Relaxed structures: F-43m NbFeSb(100) on Fd-3m Si(100)

4 cells of NbFeSb(100) on 5 of Si(100), with [011] along [01-3]; the film is strained by +2.7% and +2.7% in the plane and −1.2% along its normal. The learned potential PET-MAD placed the film on the substrate, for up to three pairs of terminations. DFT then relaxed up to 6 Å on each side of the interface, with the rest of the substrate held and the rest of the film rigid, and the same atoms of each slab alone.

The interface (32 Fe, 10 H, 32 Nb, 32 Sb and 85 Si atoms), relaxed in r2SCAN+rVV10:
191
Lattice="3.8403 7.6806 0 -7.6806 3.8403 0 0 0 60.48" pbc="T T F"
H -1.918 1.659 6.77
H -5.758 5.5 6.77
H -1.918 5.5 6.77
H 1.923 5.5 6.77
H -1.918 9.34 6.77
H -5.766 3.691 7.919
H -1.926 3.691 7.919
H -5.766 7.531 7.919
H -1.926 7.531 7.919
H 1.915 7.531 7.919
Si -1.92 2.223 8.143
Si -5.761 6.063 8.143
Si -1.92 6.063 8.143
Si 1.92 6.063 8.143
Si -1.92 9.904 8.143
Si -0.001 1.895 9.434
Si -3.842 5.736 9.434
Si -0.001 5.736 9.434
Si -3.842 9.576 9.434
Si -0.001 9.576 9.434
Si -3.84 3.818 10.791
Si 0 3.818 10.791
Si -3.84 7.658 10.791
Si 0 7.658 10.791
Si -3.84 11.498 10.791
Si -5.761 3.842 12.147
Si -1.921 3.842 12.147
Si 1.92 3.842 12.147
Si -1.921 7.683 12.147
Si 1.92 7.683 12.147
Si -1.92 1.92 13.501
Si -5.76 5.76 13.501
Si -1.92 5.76 13.501
Si 1.92 5.76 13.501
Si -1.92 9.601 13.501
Si -3.84 1.92 14.859
Si 0 1.92 14.859
Si -3.84 5.76 14.859
Si 0 5.76 14.859
Si -3.84 9.601 14.859
Si 0 0 16.217
Si -3.84 3.84 16.217
Si 0 3.84 16.217
Si -3.84 7.681 16.217
Si 0 7.681 16.217
Si -5.76 3.84 17.575
Si -1.92 3.84 17.575
Si 1.92 3.84 17.575
Si -1.92 7.681 17.575
Si 1.92 7.681 17.575
Si -1.92 1.92 18.932
Si -5.76 5.76 18.932
Si -1.92 5.76 18.932
Si 1.92 5.76 18.932
Si -1.92 9.601 18.932
Si -3.84 1.92 20.29
Si 0 1.92 20.29
Si -3.84 5.76 20.29
Si 0 5.76 20.29
Si -3.84 9.601 20.29
Si 0 0 21.648
Si -3.84 3.84 21.648
Si 0 3.84 21.648
Si -3.84 7.681 21.648
Si 0 7.681 21.648
Si -5.76 3.84 23.006
Si -1.92 3.84 23.006
Si 1.92 3.84 23.006
Si -1.92 7.681 23.006
Si 1.92 7.681 23.006
Si -1.92 1.92 24.363
Si -5.76 5.76 24.363
Si -1.92 5.76 24.363
Si 1.92 5.76 24.363
Si -1.92 9.601 24.363
Si -3.813 1.941 25.735
Si 0 1.919 25.716
Si -3.868 5.737 25.734
Si -0.003 5.809 25.712
Si -3.838 9.552 25.713
Si 0.014 3.87 27.038
Si 3.825 7.651 27.04
Si -3.843 3.839 27.146
Si -3.86 7.639 27.096
Si 0.017 7.719 27.098
Si -1.923 7.678 28.425
Si -5.813 3.727 28.473
Si -1.871 3.949 28.468
Si 1.899 3.892 28.459
Si 1.94 7.625 28.461
Si -6.273 5.735 29.55
Si -1.413 1.944 29.55
Si -1.19 5.847 29.758
Si -2.666 9.506 29.758
Si 1.929 5.757 30
Fe -1.924 7.678 30.835
Fe -0.003 1.914 31.179
Nb 0.025 6.637 32.027
Nb -3.87 8.712 32.031
Sb -2.978 5.749 32.098
Sb -0.869 9.602 32.099
Nb -1.94 2.946 32.184
Sb 1 3.846 32.231
Nb -5.745 4.724 32.179
Sb 2.833 7.667 32.233
Fe -0.977 4.818 33.599
Fe -4.802 6.697 33.643
Fe 0.953 8.652 33.644
Fe -2.873 10.531 33.598
Sb -0.014 6.726 35.041
Sb -3.836 8.623 35.042
Sb -1.921 2.882 35.079
Nb 0.966 3.848 35.099
Sb -5.769 4.787 35.077
Nb -2.893 5.747 35.054
Nb 2.865 7.661 35.1
Nb -0.958 9.603 35.054
Fe -0.005 1.914 36.525
Fe -3.845 3.834 36.525
Fe 1.915 5.754 36.525
Fe -1.925 7.674 36.525
Nb -1.926 2.874 37.986
Sb 0.956 3.834 37.985
Nb -5.766 4.794 37.986
Sb -2.884 5.754 37.985
Nb -0.006 6.715 37.986
Sb 2.876 7.674 37.985
Nb -3.846 8.635 37.986
Sb -0.964 9.595 37.985
Fe -0.965 4.794 39.445
Fe -4.805 6.714 39.445
Fe 0.955 8.634 39.445
Fe -2.885 10.555 39.445
Sb -1.924 2.874 40.905
Nb 0.954 3.834 40.906
Sb -5.764 4.794 40.905
Nb -2.886 5.755 40.906
Sb -0.004 6.714 40.905
Nb 2.874 7.675 40.906
Sb -3.844 8.634 40.905
Nb -0.966 9.595 40.906
Fe -0.005 1.914 42.364
Fe -3.845 3.834 42.364
Fe 1.915 5.754 42.364
Fe -1.925 7.674 42.364
Nb -1.926 2.874 43.825
Sb 0.956 3.834 43.824
Nb -5.766 4.794 43.825
Sb -2.884 5.754 43.824
Nb -0.006 6.715 43.825
Sb 2.876 7.674 43.824
Nb -3.846 8.635 43.825
Sb -0.964 9.595 43.824
Fe -0.965 4.794 45.284
Fe -4.805 6.714 45.284
Fe 0.955 8.634 45.284
Fe -2.885 10.555 45.284
Sb -1.924 2.874 46.744
Nb 0.954 3.834 46.745
Sb -5.764 4.794 46.744
Nb -2.886 5.755 46.745
Sb -0.004 6.714 46.744
Nb 2.874 7.675 46.745
Sb -3.844 8.634 46.744
Nb -0.966 9.595 46.745
Fe -0.005 1.914 48.204
Fe -3.845 3.834 48.204
Fe 1.915 5.754 48.204
Fe -1.925 7.674 48.204
Sb 0.955 3.843 49.631
Sb -2.891 5.75 49.629
Sb 2.87 7.67 49.629
Sb -0.965 9.604 49.631
Nb -1.92 2.87 49.706
Nb -5.779 4.802 49.705
Nb -0.019 6.722 49.705
Nb -3.84 8.63 49.706
Fe -0.97 4.798 51.104
Fe -4.807 6.717 51.105
Fe 0.953 8.637 51.105
Fe -2.89 10.558 51.104
Nb 1.045 4.027 52.459
Nb -2.98 5.571 52.452
Nb 2.781 7.491 52.452
Nb -0.875 9.787 52.459
Sb -1.743 2.785 52.75
Sb -5.953 4.893 52.748
Sb -0.193 6.813 52.748
Sb -3.663 8.545 52.75
Fe -3.853 3.833 53.707
Fe 1.907 5.753 53.707

The strained slab of F-43m NbFeSb(100) alone (32 Fe, 32 Nb and 32 Sb atoms), relaxed in r2SCAN+rVV10:
96
Lattice="3.8403 7.6806 0 -7.6806 3.8403 0 0 0 35.84" pbc="T T F"
Fe 0.003 1.913 6.666
Fe -1.917 7.673 6.666
Sb 1.039 4.011 7.594
Sb -2.973 5.586 7.593
Sb 2.787 7.506 7.594
Sb -0.881 9.772 7.594
Nb -1.759 2.796 7.825
Nb -5.934 4.884 7.819
Nb -0.173 6.805 7.819
Nb -3.68 8.555 7.825
Fe -0.969 4.792 9.193
Fe -4.806 6.718 9.192
Fe 0.953 8.638 9.192
Fe -2.89 10.553 9.193
Nb 0.95 3.83 10.589
Nb -2.886 5.76 10.589
Nb 2.874 7.68 10.589
Nb -0.971 9.591 10.589
Sb -1.937 2.879 10.663
Sb -5.76 4.79 10.66
Sb 0 6.711 10.66
Sb -3.857 8.64 10.663
Fe -0.009 1.913 12.081
Fe -3.85 3.833 12.081
Fe 1.911 5.753 12.081
Fe -1.929 7.673 12.081
Nb -1.931 2.873 13.541
Sb 0.952 3.833 13.54
Nb -5.771 4.793 13.541
Sb -2.888 5.753 13.54
Nb -0.01 6.713 13.541
Sb 2.872 7.673 13.54
Nb -3.851 8.633 13.541
Sb -0.968 9.593 13.54
Fe -0.969 4.793 15
Fe -4.81 6.713 15
Fe 0.951 8.633 15
Fe -2.89 10.553 15
Sb -1.928 2.873 16.46
Nb 0.95 3.833 16.461
Sb -5.769 4.793 16.46
Nb -2.891 5.753 16.461
Sb -0.008 6.713 16.46
Nb 2.87 7.673 16.461
Sb -3.849 8.633 16.46
Nb -0.97 9.593 16.461
Fe -0.009 1.913 17.92
Fe -3.85 3.833 17.92
Fe 1.911 5.753 17.92
Fe -1.929 7.673 17.92
Nb -1.931 2.873 19.381
Sb 0.952 3.833 19.38
Nb -5.771 4.793 19.381
Sb -2.888 5.753 19.38
Nb -0.01 6.713 19.381
Sb 2.872 7.673 19.38
Nb -3.851 8.633 19.381
Sb -0.968 9.593 19.38
Fe -0.969 4.793 20.839
Fe -4.81 6.713 20.839
Fe 0.951 8.633 20.839
Fe -2.89 10.553 20.839
Sb -1.928 2.873 22.299
Nb 0.95 3.833 22.3
Sb -5.769 4.793 22.299
Nb -2.891 5.753 22.3
Sb -0.008 6.713 22.299
Nb 2.87 7.673 22.3
Sb -3.849 8.633 22.299
Nb -0.97 9.593 22.3
Fe -0.009 1.913 23.759
Fe -3.85 3.833 23.759
Fe 1.911 5.753 23.759
Fe -1.929 7.673 23.759
Sb 0.951 3.842 25.186
Sb -2.895 5.749 25.184
Sb 2.865 7.669 25.184
Sb -0.97 9.602 25.186
Nb -1.924 2.868 25.261
Nb -5.784 4.8 25.261
Nb -0.023 6.72 25.261
Nb -3.844 8.629 25.261
Fe -0.974 4.796 26.659
Fe -4.811 6.715 26.66
Fe 0.949 8.635 26.66
Fe -2.895 10.557 26.659
Nb 1.041 4.025 28.014
Nb -2.984 5.569 28.007
Nb 2.776 7.489 28.007
Nb -0.879 9.786 28.014
Sb -1.747 2.783 28.305
Sb -5.957 4.891 28.304
Sb -0.197 6.811 28.304
Sb -3.667 8.543 28.305
Fe -3.857 3.831 29.262
Fe 1.903 5.752 29.262
